Relaxed structures from a DFT study of randomly placed interstitial N atoms in NiAl (Pm-3m); 11.8 per 100 lattice sites

They can include metastable forms, forms that only their symmetry keeps from distorting, and reference structures, such as a clean host or a free molecule. Many lattices were held, and may come from another functional. Learned potentials proposed many of the starting structures, and made any amorphous part.

A periodic cell (106 Al, 25 N and 106 Ni atoms), relaxed in PBEsol with the lattice free:
237
Lattice="0.0128 -11.5795 6.0105 2.8621 -5.7596 -11.9546 14.6749 2.909 3.0658" pbc="T T T"
Al 4.322 -7.064 -10.569
Ni 11.604 -5.636 -9.281
Ni 2.491 -5.748 -9.209
Ni 6.14 -5.601 -9.13
Ni 8.806 -5.727 -9.018
N 3.272 -9.943 -8.802
N 4.329 -6.358 -8.772
Ni 5.772 -8.307 -8.483
Al 7.322 -9.868 -7.756
Al 4.286 -4.57 -7.776
Al 15.83 -4.217 -7.642
N 8.839 -8.506 -7.511
N 11.588 -8.501 -7.471
Al 13.093 -4.351 -7.464
Al 4.384 -12.947 -7.396
Al 7.442 -7.131 -7.399
Al 10.228 -7.118 -7.414
Al 13.035 -7.15 -7.419
Al 7.339 -4.439 -7.435
Al 4.421 -10.077 -7.314
N 11.676 -5.722 -7.326
Al 10.265 -4.389 -7.196
Al 4.22 -7.183 -7.06
Ni 8.556 -11.468 -6.4
Ni 17.223 -5.356 -6.263
Ni 6.252 -14.174 -6.152
N 4.333 -5.509 -6.148
Ni 14.582 -2.781 -6.061
Ni 8.507 -2.927 -6.042
Ni 12.175 -2.674 -6.044
N 4.381 -14.389 -5.912
Ni 5.76 -11.488 -5.907
N 7.158 -10.064 -5.904
Ni 5.784 -8.634 -5.903
Ni 14.587 -8.566 -5.923
Ni 2.436 -3.05 -5.929
Ni 6.13 -2.964 -5.943
Ni 2.955 -11.469 -5.802
Ni 8.751 -5.951 -5.754
Ni 2.472 -5.923 -5.765
Ni 14.548 -5.856 -5.819
Ni 2.911 -8.729 -5.716
Ni 6.176 -5.907 -5.662
N 4.277 -2.752 -5.729
Ni 11.686 -11.559 -5.625
N 10.354 -3.176 -5.634
Ni 11.648 -8.846 -5.549
Ni 8.623 -8.699 -5.528
Ni 11.694 -6.012 -5.421
Al 16.202 -10.103 -4.678
Al 4.355 -15.825 -4.575
Al 7.328 -15.825 -4.589
Al 16.369 -7.111 -4.607
Al 4.307 -4.364 -4.591
N 8.775 -14.549 -4.516
Al 10.072 -13.086 -4.535
Al 4.343 -13.047 -4.47
Al 9.943 -10.355 -4.466
Al 16.023 -4.246 -4.481
Al 13.095 -12.968 -4.396
N 8.604 -11.779 -4.435
Al 13.304 -10.139 -4.399
Al 13.218 -4.296 -4.407
Al 10.437 -1.665 -4.389
Al 15.999 -1.535 -4.405
Al 7.309 -13.147 -4.279
Al 4.375 -10.174 -4.303
Al 4.381 -7.296 -4.306
Al 1.293 -4.38 -4.336
Al 7.303 -4.346 -4.325
Al 10.214 -7.402 -4.206
Al 13.131 -7.406 -4.17
Al 10.264 -4.453 -4.236
Al 13.261 -1.533 -4.189
Al 7.267 -10.324 -4.059
Al 7.272 -7.3 -4.129
Ni 15.088 -8.586 -3.333
Ni 14.794 -5.8 -3.267
Ni 14.836 -11.524 -3.129
Ni 11.425 -9.264 -3.087
N 8.747 -4.417 -3.091
Ni 2.845 -14.59 -2.965
Ni 11.326 -11.76 -3.038
Ni 2.89 -5.796 -2.982
Ni 5.733 -14.54 -2.89
Ni 11.645 -14.41 -2.908
Ni 14.45 -14.368 -2.906
Ni 5.721 -11.834 -2.86
Ni 2.891 -11.691 -2.904
Ni 17.181 -11.401 -2.934
Ni 2.949 -8.736 -2.904
Ni 5.695 -5.742 -2.899
Ni 11.79 -5.637 -2.891
Ni 2.825 -3.052 -2.935
Ni 5.803 -2.897 -2.884
Ni 5.819 -8.802 -2.783
N 13.022 -10.958 -2.652
Ni 8.733 -8.76 -2.742
Ni 11.913 -3.052 -2.706
Ni 14.649 -2.954 -2.729
Ni 8.891 -2.603 -2.681
Ni 8.958 -14.56 -2.579
Ni 8.873 -6.23 -2.588
Ni 8.84 -11.69 -2.471
N 12.042 -7.547 -2.507
Al 13.156 -12.746 -1.599
Al 7.395 -4.34 -1.551
Al 4.267 -1.49 -1.623
Al 15.967 -12.913 -1.491
N 14.547 -8.661 -1.459
Al 4.368 -7.253 -1.45
Al 1.269 -4.287 -1.54
Al 4.372 -4.309 -1.544
Al 1.352 -1.433 -1.533
Al 7.297 -1.353 -1.496
Al 4.302 -13.273 -1.357
Al 7.246 -13.056 -1.39
Al 4.482 -10.298 -1.45
Al 1.43 -10.094 -1.439
Al 1.552 -7.145 -1.382
N 14.647 -5.897 -1.358
Al 10.272 -4.38 -1.395
Al 13.19 -1.455 -1.358
Al 10.436 -1.447 -1.405
Al 7.3 -10.202 -1.287
Al 16.037 -10.062 -1.306
Al 10.484 -7.355 -1.32
Al 7.183 -7.315 -1.343
Al 16.067 -7.283 -1.304
Al 13.29 -4.428 -1.301
Al 10.325 -13.119 -1.191
Al 10.178 -10.215 -1.248
Al 13.29 -7.213 -1.151
Al 16.052 -4.467 -1.222
Al 13.299 -10.055 -1.078
Ni 2.825 -11.575 -0.372
Ni 2.813 -2.89 -0.359
N 7.335 0.182 -0.217
N 11.69 -10.005 -0.14
Ni 5.828 -5.68 -0.089
Ni 2.785 -5.341 -0.067
Ni 5.854 -2.846 -0.097
Ni 5.451 -0.162 -0.122
Ni 2.914 0.029 -0.097
Ni 3.034 -9.066 -0.034
N 3.026 -7.197 -0.018
Ni 8.791 -5.841 -0.001
Ni 8.837 -2.865 -0.023
Ni 11.748 -0.001 0.044
Ni 5.834 -8.831 0.128
Ni 8.733 -8.656 0.097
Ni 11.81 -2.976 0.06
Ni 9.222 0.019 0.106
Ni 14.508 0.003 0.105
Ni 5.997 -11.586 0.212
Ni 8.773 -11.618 0.15
Ni 11.817 -5.715 0.228
Ni 14.614 -2.9 0.188
Ni 14.595 -11.647 0.253
Ni 11.897 -11.827 0.386
Ni 14.694 -8.71 0.51
Ni 11.881 -8.254 0.482
Ni 14.705 -5.628 0.574
Al 7.303 -4.281 1.226
Al 7.341 -1.267 1.253
Al 1.537 -10.216 1.424
Al 1.624 -7.259 1.358
Al 4.381 -7.187 1.4
Al 7.147 -7.2 1.388
Al 4.252 -4.174 1.407
Al 4.283 -1.476 1.418
Al 10.238 1.638 1.45
N 2.938 -11.843 1.5
Al 4.321 -10.322 1.53
Al 10.345 -10.078 1.514
Al 10.305 -4.294 1.48
Al 1.373 -4.148 1.493
Al 10.364 -1.477 1.486
Al 13.128 1.566 1.486
Al 4.379 -13.064 1.642
Al 7.349 -13.083 1.628
Al 1.403 -13.025 1.597
Al 16.067 -10.255 1.611
Al 10.301 -7.044 1.564
N 2.762 -2.758 1.589
Al 13.139 -1.415 1.577
Al 7.44 -10.161 1.652
Al 13.159 -10.121 1.733
Al 13.159 -4.227 1.721
Al 13.274 -7.098 1.842
Ni 8.605 -5.721 2.548
Ni 8.747 -2.851 2.543
Ni 5.959 -2.779 2.49
Ni 9.011 -11.88 2.847
Ni 5.735 -8.744 2.841
Ni 8.772 -8.249 2.804
Ni 0.234 -6.062 2.791
Ni 5.775 -5.571 2.788
Ni 2.92 -8.643 2.942
Ni 2.936 -5.8 2.902
Ni 11.613 0.109 2.866
Ni 5.803 -11.648 2.955
Ni 14.533 0.111 2.996
Ni 11.823 -11.519 3.142
Ni 14.639 -8.716 3.086
Ni 11.714 -8.569 3.096
Ni 14.67 -5.67 3.145
Ni 11.709 -2.819 3.12
Ni 14.631 -2.778 3.103
Ni 14.618 -11.552 3.209
Ni 11.802 -5.662 3.189
N 8.66 -10.082 3.261
Ni 2.798 -11.372 3.358
Al 4.41 -7.107 4.156
Al 7.348 -6.958 4.317
Al 4.436 -10.081 4.422
Al 10.215 -10.103 4.405
Al 7.223 -10.044 4.448
Al 10.099 -6.935 4.36
Al 7.323 -4.164 4.404
N 8.756 -5.475 4.452
Al 10.176 -4.164 4.497
Al 13.077 -1.318 4.46
Al 13.158 -10.007 4.645
Al 1.442 -9.931 4.607
Al 13.243 -7.205 4.618
Al 13.204 -4.25 4.556
Ni 5.901 -8.412 5.495
Ni 11.231 -8.412 5.748
Ni 8.756 -8.453 5.883
Ni 11.68 -5.696 5.929
Ni 14.849 -5.716 5.878
N 13.077 -8.651 6.087
Ni 14.982 -8.447 6.155
Al 7.375 -10.075 7.31
Al 13.191 -7.218 7.43
Ni 14.665 -8.636 9.026

A periodic cell (106 Al, 25 N and 106 Ni atoms), relaxed in PBEsol with the lattice free:
237
Lattice="-2.9344 5.893 -11.6445 2.9975 -11.82 -5.8553 -14.7926 -2.9265 0.0402" pbc="T T T"
Ni 0.009 -5.878 -17.409
Al -7.219 -7.365 -16.139
Al -1.329 -4.264 -16.147
Al -13.254 -7.406 -16.004
Al -10.34 -7.267 -15.951
Al -4.56 -4.381 -15.976
Al -7.31 -4.342 -15.971
Al -4.339 -7.347 -15.933
Ni -2.827 -5.438 -14.815
Ni 0.085 -5.874 -14.654
Ni -8.785 -8.655 -14.558
Ni -5.974 -6.187 -14.563
Ni -8.446 -5.991 -14.627
N -10.323 -5.866 -14.583
Ni -12.201 -5.797 -14.572
Ni -11.776 -2.972 -14.589
Ni -14.749 -2.875 -14.591
Ni -8.846 -2.86 -14.605
Ni -2.812 -2.949 -14.592
Ni -11.767 -8.712 -14.531
Ni -6.057 -8.554 -14.458
Ni -14.727 -5.848 -14.518
N -5.818 -4.321 -14.518
Ni -5.965 -2.48 -14.516
N -2.927 -7.305 -14.382
Al -13.262 -10.309 -13.151
Al -1.422 -7.409 -13.169
Al -10.195 -4.547 -13.219
Al -7.23 -4.444 -13.158
Al -1.429 -1.526 -13.231
Al -16.445 -1.391 -13.205
Al -10.17 -1.421 -13.174
Al -4.542 1.484 -13.19
Al -4.394 -7.387 -13.075
Al -13.32 -7.305 -13.131
Al -10.283 -7.275 -13.123
Al -13.353 -4.358 -13.05
Al -1.44 -4.434 -13.135
Al -4.397 -4.337 -13.128
Al -7.376 -1.365 -13.068
Al -4.362 -1.444 -13.146
Al -10.341 -10.095 -13.021
Al -13.209 -1.583 -12.956
Al -7.323 1.445 -13.04
Al -7.299 -7.325 -12.937
Al -10.193 1.477 -12.932
Al -13.075 1.411 -12.54
Ni -8.769 -3.029 -12.11
N -3.106 1.713 -11.981
N -1.625 -5.976 -11.893
Ni -11.377 -3.04 -11.924
Ni -15.121 -2.749 -11.938
Ni -11.88 -8.656 -11.825
Ni 0.309 -5.894 -11.777
N -9.031 -10.514 -11.684
Ni -3.058 -9.05 -11.683
Ni -5.904 -8.994 -11.711
Ni -0.022 -8.922 -11.721
Ni -14.776 -5.974 -11.657
Ni -2.908 -2.849 -11.715
Ni -2.869 -0.226 -11.745
Ni -8.725 2.989 -11.683
Ni -6.082 3.138 -11.689
Ni -8.784 -8.571 -11.628
Ni -8.748 -5.999 -11.561
Ni -11.757 -5.896 -11.65
Ni -5.886 -5.773 -11.559
N -13.262 -3.043 -11.588
Ni -5.827 -2.894 -11.64
Ni -5.895 -0.061 -11.629
Ni -8.779 -0.003 -11.604
Ni -11.565 -0.367 -11.522
Ni -14.728 -0.042 -11.479
Ni -11.806 3.261 -11.489
Ni -3.473 -5.868 -11.404
Ni -14.706 2.936 -11.434
Ni -3.015 3.499 -11.352
N -11.927 1.44 -10.835
Al -4.526 -10.558 -10.395
Al -7.446 -10.525 -10.373
Al -1.632 -7.439 -10.422
Al -1.48 -4.605 -10.378
Al -1.29 -1.332 -10.404
Al -4.306 1.467 -10.394
Al -1.57 1.51 -10.378
Al -13.217 -4.422 -10.261
Al -7.431 -4.365 -10.261
Al -7.228 1.468 -10.301
N -11.889 -11.383 -10.243
Al -10.229 -10.452 -10.173
Al -13.361 -10.198 -10.172
Al -4.543 -7.566 -10.165
Al -13.206 -7.405 -10.186
Al -10.309 -7.36 -10.229
Al -10.322 -4.562 -10.17
N -8.981 -3.203 -10.249
Al -13.302 -1.656 -10.186
Al -10.172 -1.741 -10.212
Al -7.349 -1.494 -10.233
Al -4.35 -1.446 -10.236
Al -7.305 -7.39 -10.129
Al -4.294 -4.142 -10.072
Al -10.172 1.489 -10.101
Al -4.614 4.592 -10.098
Al -16.158 1.575 -10.046
Al -13.447 1.361 -9.81
Ni -14.764 -5.791 -9.144
Ni -2.45 -2.807 -9.078
Ni -0.162 -8.783 -8.959
N -8.576 1.483 -9.001
Ni -6.034 -9.316 -8.935
Ni -5.778 -5.532 -8.925
Ni -6.045 -2.919 -8.859
Ni -2.796 -0.005 -8.882
Ni -5.668 2.628 -8.885
Ni -11.366 -8.856 -8.77
Ni -3.03 -8.929 -8.82
Ni -0.37 -6.159 -8.797
Ni -2.931 -6.068 -8.795
Ni -11.817 -5.845 -8.767
Ni -11.444 -0.39 -8.791
Ni -5.685 0.024 -8.844
Ni -2.903 2.988 -8.792
Ni -8.73 -11.873 -8.675
Ni -8.828 -8.928 -8.746
N -13.263 -8.789 -8.742
N -5.925 -7.413 -8.72
Ni -8.877 -6.046 -8.735
Ni -8.952 -0.363 -8.669
Ni -15.072 -0.205 -8.743
Ni -12.011 -3.13 -8.616
Ni -14.759 -2.98 -8.632
Ni -11.495 -11.871 -8.413
Ni -5.908 -11.751 -8.404
Ni -8.566 -2.877 -8.443
N -4.177 -3.011 -8.332
N -13.205 0.221 -8.281
Al -1.544 -10.323 -7.419
Al -1.548 -7.51 -7.358
Al -4.517 -7.414 -7.366
Al -7.262 -4.555 -7.379
Al -1.437 -4.525 -7.376
Al -4.238 -1.395 -7.371
Al -7.476 1.479 -7.449
Al -4.262 1.493 -7.407
Al -13.257 -10.206 -7.271
Al -7.287 -7.521 -7.331
Al -13.303 -7.419 -7.309
Al -10.34 -7.387 -7.265
Al -10.352 -4.507 -7.349
N -0.02 -3.241 -7.306
Al -10.38 -1.794 -7.253
Al -13.25 -1.521 -7.345
Al -1.368 -1.477 -7.277
Al -1.546 1.352 -7.317
Al -10.548 1.507 -7.299
Al -10.125 -13.391 -7.178
Al -7.397 -10.329 -7.151
Al -10.215 -10.226 -7.191
Al 1.511 -10.106 -7.23
Al -13.412 -4.577 -7.244
Al -4.326 -4.492 -7.189
Al -7.181 -1.43 -7.201
Al -4.549 -10.183 -7.114
Ni -8.725 -6.006 -6.231
Ni -14.872 -0.164 -6.188
Ni -9.093 -0.021 -6.234
Ni -5.802 0.297 -6.192
Ni -8.761 -3.165 -6.136
N -2.755 -4.297 -5.997
Ni -11.413 -11.868 -5.88
Ni -2.92 -11.696 -5.862
Ni -2.998 -8.802 -5.867
N 1.462 -8.678 -5.903
Ni -2.99 -6.231 -5.935
Ni -11.821 -5.871 -5.906
Ni -2.972 0.045 -5.883
Ni -5.844 -11.803 -5.784
Ni -8.895 -11.723 -5.774
Ni -0.133 -11.681 -5.831
Ni -0.423 -8.909 -5.767
Ni 0.037 -5.967 -5.766
Ni -5.906 -5.888 -5.763
Ni -11.877 -3.135 -5.776
Ni -14.674 -2.883 -5.786
Ni -8.78 -8.843 -5.73
Ni -11.87 -8.568 -5.675
Ni -6.016 -3.382 -5.691
Ni -5.911 -8.74 -5.627
Ni -2.848 -2.462 -5.563
Ni -11.696 -0.587 -5.624
Ni -0.084 -2.663 -5.467
N -6.179 -1.482 -5.529
Al 1.582 -7.361 -4.46
Al -10.387 -10.164 -4.391
Al -4.478 -7.284 -4.373
Al -1.499 -7.33 -4.367
Al -10.276 -4.455 -4.362
Al -4.282 -4.444 -4.43
Al -1.495 -4.438 -4.406
Al -4.602 -1.477 -4.428
N -8.648 -0.34 -4.413
Al -4.536 1.429 -4.391
Al -1.303 1.742 -4.356
Al -7.338 -10.319 -4.337
Al -13.362 -7.253 -4.31
Al -10.27 -7.282 -4.328
Al -7.447 -7.285 -4.315
N -8.893 -5.85 -4.335
N -8.84 -3.077 -4.254
Al -1.537 -1.062 -4.316
Al -7.477 -4.517 -4.189
Al -13.179 -4.446 -4.183
Al -13.202 -1.642 -4.155
Al -10.149 -1.598 -4.208
Al -7.408 -1.722 -4.104
Ni 0.048 -6.052 -3.065
N -4.557 -0.092 -3.143
Ni -0.442 -2.635 -3.037
Ni -2.969 -5.879 -2.889
Ni -5.844 -5.828 -2.92
Ni -5.779 -3.16 -2.864
Ni -3.034 -3.018 -2.87
Ni -2.692 0.479 -2.876
N -13.314 -5.905 -2.843
Ni -11.648 -3.014 -2.699
Ni -14.815 -2.791 -2.74
Ni -11.374 -5.764 -2.57
Ni -6.384 0.204 -2.637
Ni -8.874 -5.873 -2.412
Ni -8.976 -3.031 -2.338
Al -4.568 -1.341 -1.593
Al -1.886 -1.302 -1.466
N -0.058 -1.359 -1.392
Al -13.018 -4.449 -1.34
Al -7.349 -1.525 -1.343
Al -10.384 -1.395 -1.248

A periodic cell (106 Al, 25 N and 106 Ni atoms), relaxed in PBEsol with the lattice free:
237
Lattice="-0.0346 -5.7078 11.8757 -8.9328 8.6723 6.0191 -11.8627 -8.6465 -2.9766" pbc="T T T"
Al -10.479 -7.137 -1.478
Al -13.377 -7.212 -1.434
N -4.514 -2.851 -0.151
Ni -14.874 -5.685 -0.05
Ni -6.419 -2.871 -0.057
Ni -11.593 -8.679 0.121
Ni -11.962 -5.692 0.06
Ni -9.06 -5.726 0.109
Ni -9.059 -2.881 0.299
Al -4.613 -1.397 1.202
Al -13.458 -7.22 1.446
Al -4.466 -4.272 1.35
Al -16.158 -4.102 1.39
N -14.956 -2.551 1.38
Al -13.382 -1.368 1.449
Al -10.539 -4.373 1.543
Al -13.401 -4.189 1.463
Al -10.461 -1.269 1.517
Al -10.492 -7.136 1.577
Al -7.543 -4.331 1.551
Al -7.59 -1.423 1.595
Al -1.434 -1.289 1.59
Al -16.396 -1.351 1.685
Ni -3.148 -2.542 2.748
Ni -5.96 -5.757 2.834
Ni -14.83 -5.702 2.77
Ni -5.607 -2.85 2.848
N -13.445 0.044 2.808
Ni -3.489 -0.022 2.756
Ni -12.101 -5.805 2.895
N -7.462 -2.906 2.923
Ni -11.875 -2.849 2.938
Ni -9.355 -2.839 2.906
Ni -11.862 -11.493 3.013
Ni -11.966 -8.576 3.031
Ni -8.977 -5.796 2.976
Ni -6.018 0.099 3.026
N -1.604 0.092 3.01
Ni -8.881 0.156 3.043
Ni -11.515 0.3 3.023
Ni -5.794 2.944 3.044
Ni -9.147 -8.332 3.207
Ni -17.823 -2.797 3.156
Ni -17.771 0.042 3.177
Ni -14.825 -2.857 3.279
Ni -15.263 0.045 3.359
Ni -9.068 2.961 3.507
Al -7.527 -4.29 4.318
Al -7.391 -1.546 4.261
Al -13.255 -1.294 4.258
Al -7.448 -7.197 4.402
Al -4.461 -4.384 4.356
Al -13.282 -4.322 4.381
Al -10.464 -4.28 4.445
Al -1.439 -1.369 4.42
Al -13.227 -10.059 4.53
Al -10.444 -10.104 4.5
Al -13.525 -7.088 4.526
Al -10.52 -7.035 4.475
Al -4.376 -1.509 4.514
Al -19.394 -1.384 4.507
Al -10.385 -1.321 4.496
Al -13.369 1.546 4.482
Al -4.445 1.462 4.476
Al -7.31 1.603 4.542
Al -13.425 4.409 4.529
Al -10.58 4.507 4.526
Al -16.231 -4.198 4.702
Al -10.405 1.484 4.718
Al -16.462 -1.405 4.795
Al -16.503 1.466 4.81
Al -7.513 4.326 4.785
N -15.15 -7.144 5.626
Ni -5.959 -0.179 5.61
N -4.413 -3.026 5.736
Ni -8.467 -0.199 5.737
N -4.488 -5.711 5.798
Ni -18.19 -2.951 5.838
Ni -14.385 -2.772 5.785
Ni -11.853 -2.781 5.833
Ni -11.678 -11.989 5.897
N -11.903 -10.109 5.931
Ni -8.911 -8.685 5.898
Ni -11.917 -8.23 5.936
Ni -8.943 -5.668 5.853
Ni -6.403 -5.677 5.92
Ni -8.89 -2.816 5.882
Ni -14.53 -0.014 5.938
Ni -12.17 -0.026 5.939
Ni -5.484 3.275 5.934
Ni -11.832 -5.67 5.967
Ni -2.911 -0.055 6.009
Ni -18.232 0.118 5.969
Ni -11.901 3.005 6.035
Ni -6.339 -2.835 6.052
Ni -2.555 -2.759 6.087
N -10.296 0.116 6.099
N -7.394 2.83 6.091
Ni -14.97 3.007 6.067
Ni -9.368 3.21 6.112
Ni -14.573 -5.365 6.197
N -16.312 -2.743 6.229
Ni -11.577 5.859 6.216
Ni -9.075 5.856 6.159
N -16.393 0.01 6.291
Al -4.503 -4.336 7.231
Al -4.548 1.517 7.229
Al -13.372 -10.236 7.282
Al -10.471 -10.243 7.272
Al -7.534 -7.185 7.346
Al -16.083 -7.1 7.336
Al -4.583 -7.139 7.291
Al -10.308 -4.153 7.295
Al -4.53 -1.537 7.291
Al -10.336 -7.089 7.436
Al -16.378 -4.256 7.425
Al -10.294 -1.342 7.375
N -6.052 0.367 7.432
Al -13.413 1.528 7.438
Al -13.178 -7.016 7.543
Al -1.464 -4.361 7.517
Al -7.559 -4.271 7.464
Al -13.205 -4.087 7.526
Al -7.331 -1.272 7.549
Al -10.402 1.441 7.503
Al -7.541 1.522 7.494
Al -7.562 4.264 7.491
Al -16.101 -1.392 7.563
Al -13.308 -1.38 7.588
Al -16.432 1.472 7.586
Al -19.267 -1.45 7.662
Al -10.545 4.388 7.823
Ni -8.917 -8.874 8.366
N -17.612 -1.425 8.632
Ni -11.953 -9.026 8.73
Ni -6.024 -8.566 8.746
Ni -5.918 -2.986 8.749
Ni -14.623 -8.619 8.793
Ni -17.705 -5.807 8.766
Ni -6.036 -5.765 8.84
Ni -3.055 -0.367 8.824
Ni -11.934 -11.551 8.931
Ni -8.985 -11.539 8.927
Ni -3.144 -5.77 8.87
Ni -14.779 -5.682 8.866
Ni -11.616 -5.276 8.904
Ni -3.175 -2.973 8.926
N -13.412 -2.779 8.935
Ni -11.461 -2.73 8.949
N -11.609 -7.191 8.952
Ni -8.947 -5.481 8.988
Ni -8.898 -2.736 8.968
Ni -11.825 -0.001 9.045
Ni -9.003 0.013 9.036
Ni -14.721 0.202 9.034
Ni -11.908 2.478 8.964
Ni -8.939 2.806 9.023
Ni -6.034 3.015 9.018
Ni -8.851 5.829 9.022
Ni -17.899 -3.253 9.147
Ni -15.292 -3.147 9.245
Ni -5.77 0.043 9.25
N -11.771 4.314 9.395
Al -7.713 -7.252 10.124
N -9.213 -8.56 10.212
Al -16.104 -7.128 10.225
Al -13.116 -7.075 10.221
Al -7.295 -1.425 10.218
Al -13.314 -10.121 10.341
Al -4.566 -7.192 10.3
Al -1.574 -4.341 10.326
Al -13.266 -4.181 10.346
Al -16.534 -1.363 10.34
Al -10.498 -10.036 10.418
Al -7.766 -9.983 10.438
Al -19.359 -4.622 10.421
Al -4.596 -4.355 10.439
Al -7.345 -4.256 10.383
Al -13.5 -1.464 10.369
Al -4.423 -1.526 10.447
Al -7.388 1.494 10.369
Al -10.407 -7.085 10.451
Al -10.34 -4.156 10.542
Al -13.418 1.478 10.55
Al -7.482 4.333 10.468
Al -10.304 4.434 10.549
Al -16.546 -4.571 10.595
Al -10.429 -1.335 10.6
Al -10.411 1.318 10.593
Ni -14.491 -8.487 11.437
Ni -14.64 -5.71 11.558
Ni -15.06 -2.899 11.644
Ni -8.759 -2.767 11.58
Ni -9.004 2.88 11.641
Ni -6.395 -6.134 11.717
Ni -5.842 0.1 11.669
Ni -2.966 -5.654 11.831
Ni -8.4 -0.135 11.807
Ni -8.975 -5.669 11.873
Ni -0.165 -5.66 11.853
Ni -11.882 -5.621 11.856
N -5.99 -4.276 11.868
Ni -2.919 -2.929 11.857
Ni -14.92 -0.062 11.885
Ni -11.869 -8.488 12.033
Ni -17.885 -2.982 11.952
Ni -12.307 -0.189 11.994
Ni -11.982 -2.849 12.051
Ni -6.149 -2.376 12.053
N -10.309 -0.021 12.141
Ni -11.55 2.851 12.126
Ni -17.89 -5.756 12.22
Al -4.62 -4.156 13.244
Al -13.411 -4.308 13.349
Al -10.304 -4.112 13.341
Al -16.315 -1.574 13.331
Al -4.379 -1.325 13.325
Al -7.43 -4.165 13.371
N -8.595 2.377 13.428
Al -16.384 -4.304 13.5
N -8.948 -2.688 13.473
Al -13.571 -1.545 13.52
Al -10.404 -1.362 13.523
Al -7.076 1.289 13.461
Al -10.268 1.417 13.5
Al -19.3 -4.336 13.604
N -14.865 -3.078 13.569
N -5.46 0.195 13.653
Al -7.498 -1.387 13.768
Ni -12.04 0.094 14.783
Ni -11.882 -2.713 14.944
Ni -8.917 0.092 15.237
Ni -8.887 2.872 15.259
Ni -15.117 -2.699 15.432
Ni -6.238 0.073 15.415
Al -10.547 1.549 16.404
Al -7.528 1.536 16.693
